Relaxed structures from a DFT study of gaseous HfCl3(OMe); name: trichloro(methoxo)hafnium

They can include metastable forms and fragments. An ion may have rearranged or come apart. Learned potentials proposed many of the starting structures.

The neutral form of HfCl3(OMe) (1 C, 3 Cl, 3 H, 1 Hf and 1 O atoms, singlet), relaxed in ωB97X-D3(BJ):
9
pbc="F F F"
Hf 1.242 0.272 0.867
Cl 3.161 -0.144 -0.405
Cl 1.203 2.503 1.567
Cl 1.162 -1.162 2.714
C -1.403 -0.305 -0.983
O -0.266 -0.048 -0.197
H -2.008 0.602 -1.059
H -1.996 -1.098 -0.521
H -1.095 -0.619 -1.983

The cation of HfCl3(OMe) (1 C, 3 Cl, 3 H, 1 Hf and 1 O atoms, charge +1, doublet), relaxed in ωB97X-D3(BJ):
9
pbc="F F F"
Hf 1.353 0.349 0.881
Cl 3.23 -0.591 -0.01
Cl 1.48 2.585 1.31
Cl 0.457 -0.86 2.599
C -1.346 -0.339 -0.906
O -0.126 0.186 -0.659
H -1.988 0.49 -1.291
H -1.791 -0.888 -0.076
H -1.267 -0.931 -1.849

The anion of HfCl3(OMe) (1 C, 3 Cl, 3 H, 1 Hf and 1 O atoms, charge -1, doublet), relaxed in ωB97X-D3(BJ):
9
pbc="F F F"
Hf 1.258 0.009 0.83
Cl 3.145 -1.084 -0.256
Cl 0.134 2.055 1.569
Cl 1.911 -0.603 3.113
C -1.331 -0.07 -1.064
O -0.027 -0.227 -0.618
H -1.772 0.852 -0.663
H -1.961 -0.915 -0.751
H -1.358 -0.019 -2.161
